Relaxed surfaces of Ba18N6F17Ag (P1)

Miller indices refer to the conventional cell with roughly a = 8.7 Å, b = 12.2 Å, c = 10.5 Å, alpha = 90.0°, beta = 100.5°, gamma = 118.0°. A slab's termination, or an adsorbate's site, needn't be the most stable one. Unless it was free, the lattice is the bulk crystal's, which may come from another functional.

A (100) slab (2 Ag, 36 Ba, 34 F and 12 N atoms), relaxed in r2SCAN with the first 30 atoms held:
84
Lattice="10.5076 0 0 0.0013 12.2673 0 0 0 30.0116" pbc="T T F"
N 6.6 2.069 12.484
N 6.556 6.142 12.504
N 6.51 10.202 12.492
Ba 9.498 10.211 12.94
Ba 9.404 2.044 12.954
Ba 9.482 6.15 13
Ag 1.85 8.183 13.452
F 3.579 0.014 13.891
F 3.576 4.079 13.911
Ba 6.225 8.184 14.239
Ba 6.25 4.098 14.302
Ba 6.247 12.258 14.269
F 8.798 12.255 14.531
F 8.804 4.086 14.564
F 8.733 8.201 14.578
F 0.135 2.038 15.434
F 0.106 6.07 15.54
F 0.139 10.302 15.463
Ba 2.697 2.053 15.704
Ba 2.709 6.005 15.801
Ba 2.732 10.33 15.833
F 5.366 2.023 16.125
F 5.369 6.16 16.115
F 5.401 10.23 16.129
Ba 10.094 8.216 17.009
Ba 10.071 4.066 17.148
Ba 10.028 12.262 17.06
N 2.27 0.012 17.51
N 2.34 4.04 17.453
N 2.369 8.22 17.58
F 1.605 2.057 8.085
Ba 4.218 2.058 8.24
F 1.568 6.144 8.196
Ba 4.181 6.146 8.211
F 1.573 10.211 8.194
Ba 4.183 10.208 8.211
F 6.703 2.052 8.819
F 6.653 6.117 8.812
F 6.66 10.242 8.807
Ba 1.158 0.042 9.647
Ba 1.153 4.06 9.669
Ba 1.21 8.174 9.79
N 3.897 8.175 9.817
N 3.853 0.029 9.877
N 3.841 4.076 9.894
Ba 6.911 0.006 10.47
Ba 6.934 4.095 10.498
Ba 6.865 8.177 10.475
F 9.427 0.013 11.243
F 9.442 4.088 11.274
F 9.415 8.171 11.263
F 1.138 10.361 11.321
F 1.189 2.04 11.445
F 1.148 6.004 11.352
Ba 3.895 6.017 11.799
Ba 3.881 10.348 11.8
Ba 3.887 2.054 11.876
Ba 5.108 0.011 18.145
Ba 5.114 4.069 18.117
Ba 5.1 8.197 18.094
F 7.78 8.17 18.535
F 7.744 0.031 18.56
F 7.769 4.078 18.577
F 10.04 6.182 18.73
F 10.016 1.999 18.787
F 10.017 10.227 18.758
Ba 2.075 1.964 19.454
Ba 2.083 6.251 19.484
Ba 2.041 10.218 19.56
N 5.077 2.073 20.089
N 5.053 6.1 20.092
N 5.114 10.244 20.085
Ba 7.829 2.064 20.343
Ba 7.826 6.127 20.285
Ba 7.78 10.223 20.268
F 2.307 8.206 21.198
F 2.325 12.257 21.164
Ba 4.754 4.099 21.739
Ba 4.779 8.169 21.746
Ba 4.773 0.014 21.769
F 7.383 -0.001 21.801
F 7.297 4.112 21.819
F 7.382 8.171 21.776
Ag 1.2 4.094 22.116

A (10-1) slab (2 Ag, 36 Ba, 34 F and 12 N atoms), relaxed in r2SCAN with the first 30 atoms held:
84
Lattice="12.2673 0 0 4.083 11.683 0 0 0 28.8334" pbc="T T F"
Ba 12.299 8.273 12.322
Ba 6.022 4.797 12.42
Ba 10.359 4.778 12.442
Ba 8.149 8.201 12.443
Ba 4.077 8.291 12.404
Ba 2.04 4.742 12.511
Ba 4.098 1.273 12.732
Ba 8.183 1.333 12.7
Ba 12.258 1.298 12.709
F 10.32 7.264 13.646
F 14.311 7.145 13.733
F 6.028 7.229 13.705
F 12.28 3.58 14.139
F 4.078 3.57 14.157
F 10.229 0.744 14.676
F 2.023 0.773 14.695
F 6.16 0.778 14.686
Ag 8.183 5.185 14.92
F 4.091 8.859 15.145
F 8.165 8.891 15.139
F 12.276 8.867 15.127
Ba 2.052 3.085 16.094
Ba 6.004 3.013 16.161
Ba 10.329 2.976 16.171
Ba 4.1 11.2 16.334
Ba 12.274 11.251 16.319
Ba 6.148 7.674 16.429
Ba 10.21 7.701 16.373
Ba 14.311 7.763 16.443
Ba 8.16 11.259 16.358
Ag 12.278 9.022 7.67
F 2.044 4.279 8.346
F 6.101 4.355 8.329
F 10.241 4.36 8.333
F 4.114 0.565 8.648
F 12.243 0.57 8.646
F 8.181 0.753 8.738
Ba 14.26 6.611 9.34
Ba 10.261 6.682 9.34
Ba 4.1 3.088 9.397
Ba 12.246 3.098 9.39
Ba 6.127 6.665 9.37
Ba 8.175 3.229 9.461
Ba 14.26 11.254 9.736
Ba 10.255 11.299 9.818
Ba 6.133 11.399 9.887
F 14.363 8.802 10.772
F 6.108 8.852 10.782
N 8.096 5.973 10.883
F 10.188 8.81 10.865
N 4.107 5.931 10.998
N 12.292 5.897 10.962
N 2.051 2.07 11.211
N 6.135 2.14 11.277
N 10.223 2.269 11.321
F 4.027 10.781 11.429
F 8.185 10.743 11.474
F 12.307 10.81 11.496
F 2.042 5.265 17.437
F 6.009 5.238 17.509
F 10.36 5.227 17.464
N 8.135 2.128 17.747
N 4.04 2.276 17.759
N 12.336 2.276 17.787
N 14.332 10.146 17.944
N 6.183 10.18 18.006
N 10.15 10.197 18.026
F 4.079 7.23 18.107
F 12.261 7.245 18.089
F 8.195 7.25 18.134
Ba 8.186 4.621 18.883
Ba 4.06 4.593 19.091
Ba 12.292 4.649 19.078
Ba 6.276 1.24 19.346
Ba 1.93 1.257 19.333
Ba 8.181 9.397 19.436
Ba 10.217 1.197 19.526
Ba 4.092 9.407 19.484
Ba 12.257 9.424 19.458
F 6.188 3.736 20.245
F 10.192 3.747 20.239
F 2.024 3.704 20.377
F 4.09 11.668 20.632
F 12.257 11.662 20.657

A (1-10) slab (2 Ag, 36 Ba, 34 F and 12 N atoms), relaxed in r2SCAN with the first 28 atoms held:
84
Lattice="10.5076 0 0 -1.5776 11.1234 0 0 0 30.9882" pbc="T T F"
F 10.01 0.604 13.252
Ba 8.492 9.098 13.601
Ba 2.179 1.095 13.728
F 9.063 6.445 13.714
N 0.761 9.285 13.843
F 2 3.91 13.95
Ba 1.118 6.638 13.903
Ba 4.667 4.15 14.243
F 3.787 6.902 14.233
N 4.93 1.434 14.329
Ba 3.63 9.797 14.344
F 7.217 4.325 14.439
Ba 7.918 1.744 14.653
F 6.226 10.204 14.779
F 8.42 8.615 16.209
Ba 8.448 6.043 16.295
Ag 0.27 0.599 16.403
F 9.067 3.519 16.447
N 0.691 6.36 16.614
Ba 0.6 9.008 16.644
Ba 1.152 3.79 16.7
Ba 4.645 1.132 16.981
F 3.821 3.918 16.986
Ba 3.69 6.824 17.109
N 3.398 9.578 17.088
F 7.153 1.374 17.219
Ba 6.324 9.92 17.447
F 6.246 7.224 17.557
Ag 1.519 9.811 6.97
F 0.016 1.886 8.296
Ba -0.282 4.394 8.265
Ba 2.619 1.733 8.425
Ba 2.421 6.875 8.4
N 2.295 4.388 8.664
Ba 4.568 9.959 8.683
F -0.271 6.957 8.753
F 5.231 1.841 8.858
Ba 5.26 4.647 8.894
N 4.995 7.514 9.088
F 7.819 5.257 9.246
F 6.951 10.443 9.188
Ba 7.796 7.956 9.257
Ba 9.979 1.024 10.682
F -0.459 3.773 10.77
F 9.017 9.563 11.011
N 2.359 1.234 11.066
Ba 2.204 4.069 11.213
F 2.067 6.941 11.179
Ba 1.062 9.595 11.177
F 3.752 9.955 11.237
Ba 5.247 1.646 11.516
N 5.078 4.461 11.54
Ba 4.693 7.214 11.599
F 7.268 7.434 11.748
Ba 7.82 4.812 11.905
F 7.83 2.145 12.023
F 8.477 5.692 18.946
Ba 8.546 3 19.032
F 9.021 0.42 19.385
Ba 0.569 6.159 19.449
N 0.745 3.427 19.491
Ba 1.151 0.626 19.559
F 0.4 8.99 19.682
Ba 3.618 3.757 19.753
Ba 3.131 9.314 19.834
F 3.786 0.856 19.889
N 3.456 6.583 19.888
F 5.692 9.406 19.997
F 6.288 4.062 20.188
Ba 6.34 6.805 20.209
F 8.506 2.578 21.715
F 7.751 8.497 21.75
Ba 6.966 11.021 21.828
N 0.837 0.282 22.006
Ba 0.604 3.251 22.121
F 0.558 6.074 22.175
Ba -0.329 8.88 22.246
N 3.5 3.422 22.299
Ba 3.188 6.289 22.449
F 2.248 9.053 22.421
F 5.768 6.043 22.644
Ba 3.445 0.874 22.659
F 6.161 0.873 22.722
Ba 6.069 3.505 22.693
